Relaxed surfaces of Cu3PSe4 (I-42m)

Miller indices refer to the conventional cell with roughly a = 5.5 Å, c = 10.8 Å. A slab's termination, or an adsorbate's site, needn't be the most stable one. Unless it was free, the lattice is the bulk crystal's, which may come from another functional.

A (001) slab (9 Cu, 3 P and 12 Se atoms), relaxed in r2SCAN+rVV10:
24
Lattice="5.4716 0 0 0 5.4716 0 0 0 30.2986" pbc="T T F"
Cu 0 2.736 8.184
Se 1.667 1.293 8.377
Se 3.805 4.178 8.377
Cu 0 0 9.64
P 2.736 2.736 9.779
Se 4.077 1.428 11.092
Se 1.394 4.043 11.092
Cu 2.736 0 12.427
Cu 0 2.736 12.479
Se 1.318 1.305 13.819
Se 4.153 4.167 13.819
P 0 0 15.149
Cu 2.736 2.736 15.149
Se 4.153 1.305 16.48
Se 1.318 4.167 16.48
Cu 0 2.736 17.819
Cu 2.736 0 17.871
Se 1.394 1.428 19.207
Se 4.077 4.043 19.207
P 2.736 2.736 20.52
Cu 0 0 20.659
Se 3.805 1.293 21.921
Se 1.667 4.178 21.921
Cu 0 2.736 22.115

A (102) slab (18 Cu, 6 P and 24 Se atoms), relaxed in r2SCAN+rVV10:
48
Lattice="5.4716 0 0 0 15.3558 0 0 0 23.8387" pbc="T T F"
Se 3.975 7.622 6.747
Se 3.993 15.106 6.984
Se 4.106 11.629 7.056
P 2.577 13.308 7.065
Se 4.293 3.697 7.221
Cu 3.186 9.58 7.617
Cu 3.147 5.719 7.727
Cu 3.124 1.729 7.772
Cu 5.12 7.623 8.756
Cu 5.341 15.209 8.907
Se 1.209 5.726 9.04
Cu 5.445 11.458 9.026
Se 1.246 1.815 9.105
P 0.012 3.753 9.081
Se 1.329 9.446 9.066
Se 1.388 13.385 9.069
Cu 2.705 5.706 10.885
Se 4.064 7.662 10.914
P 2.665 9.473 10.942
Se 3.975 11.363 10.947
Cu 2.746 1.837 10.959
Se 4.138 3.801 10.964
Cu 2.7 13.344 11.029
Se 4.124 15.227 10.988
Cu 5.436 11.397 12.81
Se 1.328 1.724 12.924
Se 1.403 5.585 12.875
Cu 0.01 7.549 12.88
Se 1.389 9.514 12.85
Se 1.24 13.379 12.892
P 5.401 15.268 12.896
Cu 5.44 3.68 12.954
Se 3.982 7.571 14.734
Se 3.945 3.66 14.798
P 2.748 5.633 14.758
Se 4.124 11.356 14.77
Cu 2.709 13.284 14.812
Se 4.065 15.296 14.773
Cu 2.605 9.533 14.932
Cu 2.384 1.763 15.083
Cu 0.411 3.667 16.112
Cu 0.388 7.657 16.067
Cu 0.45 15.161 16.221
Se 1.557 5.689 16.618
P 5.313 11.434 16.773
Se 1.37 13.113 16.783
Se 1.257 9.636 16.854
Se 1.239 1.764 17.092

A (110) slab (9 Cu, 3 P and 12 Se atoms), relaxed in r2SCAN+rVV10 with the first 8 atoms held:
24
Lattice="6.6318 0 0 -2.1174 6.2847 0 0 0 23.8931" pbc="T T F"
P 0 0 10.939
Se 2.162 0.729 10.939
Cu 2.257 3.142 10.939
Se 4.514 4.003 10.939
Se 5.551 0.776 12.793
Cu 3.316 0 12.874
Cu -1.059 3.142 12.874
Se 1.176 3.919 12.954
Se 2.348 0.877 6.943
Se 4.433 3.78 6.943
P 2.22 3.169 6.981
Cu -1.737 6.012 7.584
Cu -1.047 3.215 8.926
Se 1.236 3.876 8.949
Cu 1.134 6.25 8.926
Se 5.515 0.802 9.101
Se 2.196 0.871 14.81
P 2.227 3.164 14.824
Se 4.39 3.926 14.81
Cu 6.44 0.138 14.991
Cu 3.956 0.077 16.121
Cu 5.704 2.511 16.121
Se 1.107 3.969 16.543
Se 5.873 0.545 17.242

A (101) slab (18 Cu, 6 P and 24 Se atoms), relaxed in r2SCAN+rVV10 with the first 22 atoms held:
48
Lattice="6.6318 0 0 -2.1174 9.9687 0 0 0 28.7752" pbc="T T F"
Se 1.081 3.953 11.281
Se 3.338 8.937 11.281
Cu 4.375 1.022 11.948
Cu 0 6.007 11.948
Se 2.118 0.48 12.616
Se 4.375 5.464 12.616
Cu 1.059 2.524 13.168
Cu 3.316 7.508 13.168
Se 5.455 2.097 13.821
Se 1.081 7.081 13.821
P 4.375 4.025 14.388
P 0 9.01 14.388
Se 2.212 3.566 14.954
Se 4.469 8.55 14.954
Cu 5.433 0.543 15.607
Cu 1.059 5.527 15.607
Se 5.455 4.975 16.159
Se 1.081 9.959 16.159
Cu 2.117 2.044 16.827
Cu 4.375 7.029 16.827
Se -0.139 1.502 17.495
Se 2.118 6.486 17.495
Se 2.023 9.096 7.619
Se -0.084 4.377 7.715
Cu 6.081 0.115 8.187
Cu 3.657 1.085 8.734
Se 1.255 1.28 8.835
Se 3.186 6.032 8.784
Cu -1.146 6.08 8.912
P 0.017 3.13 9.459
P 2.202 7.884 9.542
Se 4.51 2.62 10.178
Se 0.023 7.597 10.183
Cu -1.142 9.657 10.586
Cu 3.286 4.614 10.661
Cu 5.581 3.612 18.128
Cu 1.182 8.568 18.146
Se 3.269 3.158 18.567
Se -1.118 8.132 18.616
P 2.081 4.991 19.245
P 6.563 0.108 19.3
Cu 5.121 6.313 19.95
Se 2.253 9.74 19.916
Cu 2.717 1.45 19.967
Se 0.03 4.544 20.001
Cu 2.709 7.69 20.681
Se 0.84 0.848 21.119
Se 3.22 5.566 21.128

A (111) slab (18 Cu, 6 P and 24 Se atoms), relaxed in r2SCAN+rVV10 with the first 19 atoms held:
48
Lattice="7.738 0 0 -3.869 11.4462 0 0 0 24.6899" pbc="T T F"
Se 3.869 3.136 10.337
Cu 0 10.138 10.711
P 3.869 10.138 10.711
Se -2.015 11.391 11.161
Se 2.015 11.391 11.161
Cu -1.935 6.95 11.622
Cu 1.935 6.95 11.622
Se 3.869 8.259 12.006
Se 0 8.205 12.158
Cu 0 3.761 12.532
P 3.869 3.761 12.532
Se 2.015 5.014 12.982
Se 5.723 5.014 12.982
Cu 1.935 0.573 13.442
Cu 5.804 0.573 13.442
Se 3.869 1.882 13.827
Se 0 1.828 13.979
P 0 8.831 14.353
Cu 3.869 8.831 14.353
P 3.869 0.233 6.868
Se 2.084 1.575 7.393
Se 5.654 1.575 7.393
Cu 0 0.507 7.73
Se 0 9.851 8.313
Cu -1.845 8.517 8.497
Cu 1.845 8.517 8.497
Se 3.869 9.672 8.469
P 0 4.997 8.688
Se -1.814 6.363 9.292
Se 1.814 6.363 9.292
Cu 3.869 5.279 9.453
Cu 1.876 1.888 9.72
Cu 5.862 1.888 9.72
Se 0 3.291 10.218
Se -1.871 10.087 14.838
Se 1.871 10.087 14.838
Cu 1.971 5.692 15.293
Cu 5.767 5.692 15.293
Se 3.869 6.943 15.721
Se 0 7.021 15.667
Cu 3.869 2.391 16.226
P 0 2.524 16.161
Cu 2.362 0.037 16.672
Cu 5.376 0.037 16.672
Se 1.806 3.741 16.658
Se 5.933 3.741 16.658
Se 0 0.627 17.32
Se 3.869 0.963 18.095

A (213) slab (18 Cu, 6 P and 24 Se atoms), relaxed in r2SCAN+rVV10 with the first 18 atoms held:
48
Lattice="6.6318 0 0 2.2572 12.0249 0 0 0 25.9899" pbc="T T F"
Se 5.455 0.766 10.831
Cu 1.059 4.781 11.114
Se 2.118 2.689 11.439
P 4.375 6.648 11.62
Se 5.455 4.656 11.885
Cu 7.69 8.515 12.125
Se 2.212 6.457 12.324
Cu 4.375 10.383 12.631
Se 5.455 8.235 12.854
Cu 5.433 0.225 13.136
Se 2.118 10.158 13.461
P 2.117 2.092 13.642
Se 3.198 0.1 13.907
Cu 5.433 3.96 14.147
Se 6.587 1.902 14.346
Cu 2.117 5.827 14.653
Se 3.198 3.679 14.876
Cu 5.433 7.694 15.158
P 6.66 3.792 7.284
Se 6.59 11.593 7.42
Se 0.929 1.756 7.644
Cu 3.227 1.597 7.688
Se 4.52 3.471 8.181
Cu 3.307 5.328 8.618
Se 1.024 5.304 8.774
Cu 6.581 7.314 9.111
Se 4.278 7.277 9.399
P 6.604 11.236 9.532
Cu 3.344 9.359 9.748
Se 7.693 9.212 9.833
Cu 0.982 1.204 9.929
Se 4.471 11.211 10.388
Cu 4.381 2.927 10.526
Se 6.481 5.586 15.481
P 2.133 9.636 15.661
Se 3.205 7.584 15.914
Se 6.542 9.562 16.238
Cu 5.325 11.76 16.265
Cu 6.247 1.163 16.702
Se 3.128 11.125 16.982
Cu 3.094 2.962 17.192
P 6.378 4.771 17.652
Cu 6.903 7.934 17.738
Se 4.189 0.999 17.812
Cu 2.751 6.327 17.782
Se 0.807 2.842 17.956
Se 4.259 4.667 18.43
Se 7.408 6.204 19.076

A (323) slab (24 Cu, 8 P and 32 Se atoms), relaxed in r2SCAN+rVV10 with the first 24 atoms held:
64
Lattice="10.1911 0 0 -4.2246 11.3197 0 0 0 25.1564" pbc="T T F"
Cu -2.067 10.885 10.565
Se -2.785 8.631 10.673
P 8.722 0.774 10.914
Se 3.793 9.931 11.097
Cu 5.096 1.984 11.264
Se 0.092 11.082 11.517
Cu 1.469 3.193 11.613
Se 0.642 0.929 11.767
Cu 8.033 4.402 11.962
Se 7.315 2.149 12.071
P 4.407 5.612 12.312
Se 3.702 3.449 12.495
Cu 0.78 6.821 12.661
Se 0.001 4.6 12.915
Cu -2.847 8.031 13.011
Se 6.518 5.767 13.165
Cu 3.718 9.24 13.36
Se 2.999 6.987 13.468
P 0.091 10.449 13.71
Se -0.613 8.286 13.893
Cu 0.689 0.339 14.059
Se 5.876 9.438 14.313
Cu 7.253 1.548 14.409
Se 2.202 10.605 14.563
Se -1.215 8.077 7.44
Se 4.714 9.139 7.432
Se 2.184 9.67 7.599
P 2.909 2.456 7.898
Cu 5.931 10.967 8.082
Se 2.241 0.272 8.243
Cu -0.132 10.124 8.2
Cu 6.19 0.488 8.38
Se 8.562 1.337 8.716
Se 5.039 2.462 8.897
Cu -0.676 3.431 9.015
Se 1.584 3.753 9.269
Cu 5.793 4.626 9.379
P -1.339 7.344 9.449
Se 8.091 5.132 9.614
Cu 5.307 8.73 9.616
Cu 2.231 5.922 9.679
Cu 1.621 9.812 9.989
Se 4.457 6.393 10.138
Se 0.743 7.504 10.415
Se 2.914 0.541 14.807
Cu 3.473 2.896 14.826
P -0.036 4.085 15.151
Se -0.656 1.845 15.291
Cu 6.558 5.215 15.515
Se 5.69 2.941 15.654
Cu 2.814 6.548 15.866
Se 1.983 4.216 16.092
Cu -0.646 7.702 16.224
Se -1.402 5.386 16.315
P 5.842 8.718 16.488
Cu 8.157 0.733 16.85
Se 5.093 6.63 16.755
Cu -1.097 10.636 16.803
Cu 2.253 10.092 16.98
Se 1.46 7.894 17.199
P 6.28 1.706 17.477
Se -2.339 8.815 17.527
Se 4.551 10.016 17.795
Se 4.878 0.127 18.158

A (305) slab (48 Cu, 16 P and 64 Se atoms), relaxed in r2SCAN+rVV10:
128
Lattice="5.4716 0 0 0 42.3423 0 0 0 25.2764" pbc="T T F"
Se 4.221 18.977 7.257
Se 1.674 40.236 7.323
Se 3.871 14.91 7.408
Se 1.266 36.384 7.521
P 2.417 13.173 7.719
P 5.321 34.604 7.734
Se 4.376 7.814 7.804
Se 1.177 28.863 7.93
Se 1.372 32.928 7.859
Se 3.953 11.477 7.95
Cu 3.195 17.038 8.066
Cu 0.361 38.427 8.102
Cu 0.149 41.64 8.19
Cu 0.439 30.927 8.537
Se 4.352 4.189 8.714
Se 1.299 21.032 8.693
Cu 3.088 9.413 8.761
Se 1.585 24.961 8.76
Se 3.76 0.284 8.939
Cu 3.139 6.294 9.021
P 5.423 19.249 9.016
Cu 0.429 27.014 9.058
Cu 5.257 15.415 9.23
Se 1.218 17.307 9.294
P 2.753 40.518 9.271
Cu 2.623 36.612 9.432
Cu 3.052 2.489 9.511
Cu 0.432 23.029 9.462
Se 4.003 38.59 9.468
Se 1.269 13.587 9.691
Se 4.152 34.831 9.733
Cu 2.731 32.907 9.828
Cu 5.317 11.699 9.862
Cu 2.394 29.031 9.89
Cu 5.052 7.937 10.034
Se 4.069 30.895 10.022
Se 1.301 9.773 10.199
Se 3.952 27.164 10.352
Se 1.261 6.189 10.484
P 0.025 4.277 10.636
P 2.79 25.189 10.6
Cu 5.357 0.25 10.724
Cu 2.566 21.321 10.658
Se 1.189 2.304 10.798
Se 4.012 23.242 10.769
Se 4.144 19.524 10.939
Cu 2.724 17.602 11.1
Se 1.378 40.787 11.108
Cu 0.018 38.808 11.315
Se 4.08 15.637 11.356
Se 1.407 36.868 11.497
Cu 2.631 13.793 11.593
Se 1.26 32.992 11.742
Cu 5.463 34.984 11.687
Se 3.926 11.852 11.822
P 5.418 31.108 11.884
Se 1.328 29.28 12.02
P 2.624 9.996 12.055
Se 4.056 8.225 12.183
Cu 5.458 27.313 12.184
Cu 2.706 6.292 12.363
Se 4.151 4.413 12.487
Se 1.409 25.413 12.459
Cu 2.789 2.433 12.632
Cu 0.053 23.424 12.645
Se 4.145 0.445 12.817
Se 1.415 21.444 12.789
Cu 5.442 19.565 12.913
Se 1.321 17.633 13.094
Cu 2.722 40.887 13.092
P 5.36 15.862 13.221
Se 4.063 38.92 13.257
P 2.682 37.092 13.393
Se 1.19 14.005 13.455
Se 3.996 35.208 13.534
Cu 2.727 33.217 13.589
Cu 5.367 12.065 13.683
Se 4.143 31.332 13.779
Se 1.345 10.221 13.92
Cu 2.754 29.392 13.961
Cu 5.46 8.255 14.177
Se 4.114 27.414 14.168
Se 1.408 6.334 14.337
Se 1.276 2.615 14.507
Se 3.925 23.554 14.479
Cu 5.302 4.537 14.618
P 2.761 21.581 14.64
Cu 2.621 25.607 14.552
P 0.054 0.669 14.676
Se 3.997 19.669 14.793
Se 1.216 41.036 14.925
Se 4.037 16.085 15.077
Cu 2.316 17.921 15.242
Se 1.334 37.305 15.255
Cu 2.581 14.159 15.414
Cu 5.467 35.294 15.448
Cu 5.13 39.17 15.386
Se 1.417 33.369 15.543
Se 4.004 12.271 15.586
Cu 3.168 2.828 15.814
Cu 0.317 23.369 15.766
Se 1.267 29.61 15.809
Cu 5.358 31.588 15.845
Se 3.954 8.551 15.982
Cu 2.521 10.443 16.046
P 0.017 27.682 16.005
Cu 3.165 41.186 16.218
P 2.688 6.609 16.26
Cu 0.403 19.564 16.255
Se 1.025 25.574 16.337
Se 4.321 0.897 16.517
Cu 0.352 16.445 16.515
Se 4.035 4.825 16.584
Se 1.616 21.669 16.563
Cu 3.175 37.273 16.74
Cu 2.885 26.56 17.087
Cu 0.459 8.82 17.21
Cu 3.097 29.773 17.174
Se 1.217 14.381 17.326
Se 3.912 39.337 17.346
Se 4.108 35.272 17.417
Se 1.64 18.044 17.472
P 2.585 33.596 17.542
P 5.153 12.685 17.557
Se 4.002 31.816 17.756
Se 1.135 10.948 17.868
Se 1.485 6.881 18.019
Se 4.41 27.964 17.953

A (111) slab (18 Cu, 6 P and 24 Se atoms), relaxed in r2SCAN+rVV10 with the first 20 atoms held:
48
Lattice="7.738 0 0 -3.869 11.4462 0 0 0 24.6033" pbc="T T F"
Se -1.854 6.322 10.251
Se 1.854 6.322 10.251
Cu 1.935 1.881 10.711
Cu 5.804 1.881 10.711
Se 0 3.19 11.096
Se 3.869 3.136 11.248
Cu 0 10.138 11.622
P 3.869 10.138 11.622
Se -2.015 11.391 12.071
Se 2.015 11.391 12.071
Cu -1.935 6.95 12.532
Cu 1.935 6.95 12.532
Se 3.869 8.259 12.917
Se 0 8.205 13.068
Cu 0 3.761 13.442
P 3.869 3.761 13.442
Se 2.015 5.014 13.892
Se 5.723 5.014 13.892
Cu 1.935 0.573 14.353
Cu 5.804 0.573 14.353
Se 3.869 5.281 7.243
P 3.869 0.069 7.713
Se 0 4.436 7.672
Cu 2.423 3.614 7.77
Cu 5.315 3.614 7.77
Se 2.058 1.384 8.351
Se 5.68 1.384 8.351
Cu 0 0.296 8.531
Se 0 9.767 9.216
Cu -1.845 8.416 9.356
Cu 1.845 8.416 9.356
Se 3.869 9.556 9.368
Cu 3.869 4.975 9.601
P 0 5.053 9.773
Se 3.869 1.89 14.732
Se 0 1.887 14.894
P 0 8.872 15.259
Cu 3.869 8.762 15.36
Se -1.825 10.082 15.782
Se 1.825 10.082 15.782
Cu 2.099 5.854 16.137
Cu 5.639 5.854 16.137
Se 0 7.025 16.521
Cu 3.869 3.229 16.706
Se 3.869 7.083 16.989
P 0 2.66 17.063
Se 1.798 3.933 17.582
Se 5.94 3.933 17.582

A (321) slab (21 Cu, 7 P and 28 Se atoms), relaxed in r2SCAN+rVV10 with the first 23 atoms held:
56
Lattice="6.6318 0 0 1.9776 16.1811 0 0 0 25.786" pbc="T T F"
P 1.978 15.256 10.827
Se 5.411 7.956 10.939
Cu 3.176 8.691 11.202
Se 6.631 1.291 11.372
Cu 4.375 2.126 11.578
Se 3.154 10.969 11.846
Cu 7.551 11.742 11.954
Se 4.28 4.469 12.155
P 2.117 5.177 12.329
Se 7.529 14.059 12.441
Cu 5.293 14.793 12.705
Se 2.117 7.393 12.875
Cu 6.492 8.228 13.081
Se 3.294 0.89 13.349
Cu 1.059 1.664 13.457
Se 6.397 10.571 13.658
P 4.235 11.28 13.832
Se 1.037 3.98 13.944
Cu 5.433 4.715 14.208
Se 4.234 13.496 14.378
Cu 1.978 14.331 14.584
Se 5.411 6.993 14.852
Cu 3.176 7.766 14.959
Se 6.337 2.841 7.44
P 4.112 3.365 7.658
Cu 5.993 0.746 8.183
Se 4.312 5.55 8.245
Se 7.601 14.803 8.869
Se 2.013 8.645 9.109
Cu 2.326 6.336 9.196
P 6.435 9.168 9.248
Cu 5.715 16.096 9.418
Se 3.204 2.142 9.451
Cu 0.834 2.568 9.515
Se 6.631 11.391 9.765
Se 0.939 4.856 10.379
Cu 5.318 5.675 10.365
Se 4.206 14.604 10.538
Cu 4.654 12.278 10.601
Se 6.623 0.475 15.246
P 4.428 1.192 15.305
Se 3.207 10.132 15.45
Cu 7.503 10.749 15.789
Se 4.514 3.382 15.927
Cu 5.781 14.21 15.974
Cu 2.048 4.218 16.068
Se 7.671 13.034 16.324
Cu 1.35 1.73 16.719
Se 2.048 6.663 16.695
Se 3.295 0.135 16.895
P 6.473 7.288 16.855
Cu 6.408 3.779 17.31
Se 6.41 9.351 17.46
Cu 3.349 5.106 17.989
Se 1.761 3.284 18.386
Se 5.553 5.8 18.361

A (112) slab (12 Cu, 4 P and 16 Se atoms), relaxed in r2SCAN+rVV10 with the first 16 atoms held:
32
Lattice="6.6318 0 0 0 7.738 0 0 0 24.4273" pbc="T T F"
P 4.375 0 10.212
Cu 1.059 1.935 10.212
Cu 4.375 3.869 10.212
Cu 1.059 5.804 10.212
Se 2.212 0 10.942
Se 5.455 1.854 10.989
Se 5.455 5.884 10.989
Se 2.118 3.869 11.073
Cu 2.117 0 13.355
Cu 5.433 1.935 13.355
P 2.117 3.869 13.355
Cu 5.433 5.804 13.355
Se 3.198 2.015 14.131
Se 6.587 3.869 14.084
Se 3.198 5.723 14.131
Se 6.493 0 14.215
P 0.034 3.869 6.766
Cu 0.006 0 7.601
Cu 3.316 2.027 7.566
Cu 3.316 5.711 7.566
Se 1.06 2.055 7.798
Se 4.616 3.869 7.789
Se 1.06 5.683 7.798
Se 4.343 0 7.888
P 6.51 0 16.504
Cu 3.21 2.025 16.582
Cu 6.43 3.869 16.558
Cu 3.21 5.713 16.582
Se 4.367 0 17.248
Se 0.91 1.826 17.34
Se 0.91 5.912 17.34
Se 4.297 3.869 17.516

A (114) slab (30 Cu, 10 P and 40 Se atoms), relaxed in r2SCAN+rVV10 with the first 32 atoms held:
80
Lattice="10.1911 0 0 4.3156 14.3174 0 0 0 24.1586" pbc="T T F"
Se 6.52 2.676 10.366
P 8.631 3.542 10.399
Cu 7.162 7.121 10.399
Se 3.582 9.834 10.366
P 5.693 10.701 10.399
Cu 14.416 14.28 10.399
Se 4.929 6.205 10.458
Se 12.182 13.364 10.458
Se 10.038 2.115 11.491
Cu 2.067 2.939 11.504
Se 8.631 5.546 11.491
Cu 10.789 6.519 11.504
Se 7.101 9.274 11.491
Cu 9.32 10.098 11.504
Se 5.693 12.704 11.491
Cu 7.851 13.677 11.504
Cu 5.693 2.336 12.609
Se 2.114 5.049 12.576
P 4.225 5.916 12.609
Cu 12.947 9.495 12.609
Se 9.367 12.208 12.576
P 11.478 13.074 12.609
Se 3.46 1.42 12.668
Se 10.713 8.579 12.668
Se 7.162 0.761 13.701
Cu 9.32 1.734 13.714
Se 5.632 4.489 13.701
Cu 7.851 5.313 13.714
Se 4.224 7.92 13.701
Cu 6.382 8.892 13.714
Se 12.885 11.648 13.701
Cu 4.914 12.472 13.714
Se 7.389 0.163 6.91
Se 5.379 5.066 6.913
Se 4.451 7.322 6.91
Se 12.633 12.224 6.913
Cu 8.956 1.542 7.822
Cu 7.464 5.189 7.826
Cu 6.018 8.701 7.822
Cu 4.526 12.347 7.826
P 2.924 1.199 8.01
P 10.177 8.357 8.01
Se 0.788 0.322 8.169
Se 8.041 7.481 8.169
Se 9.317 3.817 8.254
Se 6.379 10.975 8.254
Cu 11.476 4.708 8.81
Cu 8.539 11.867 8.81
Cu 6.671 0.68 9.08
Cu 5.226 4.201 9.084
Cu 3.734 7.838 9.08
Cu 12.479 11.36 9.084
Se 2.972 3.149 9.293
Se 11.584 7.002 9.291
Se 10.226 10.308 9.293
Se 8.646 14.16 9.291
Se 0.734 0.252 14.778
Se 9.355 3.883 14.794
Se 7.988 7.411 14.778
Se 6.417 11.041 14.794
P 2.87 1.174 14.898
Cu 1.452 4.739 14.884
P 10.124 8.333 14.898
Cu 8.705 11.898 14.884
Cu 4.886 4.282 15.948
Cu 12.14 11.441 15.948
Se 11.421 6.872 16.038
Se 8.483 14.031 16.038
Cu 6.489 0.392 16.063
Se 2.78 3.077 16.058
Cu 3.551 7.55 16.063
Se 10.033 10.236 16.058
Cu 9.122 0.486 16.348
Cu 6.184 7.645 16.348
P 8.637 2.646 16.54
P 5.699 9.805 16.54
Se 6.461 2.698 16.796
Se 3.523 9.857 16.796
Se 4.843 6.09 17.397
Se 12.097 13.249 17.397
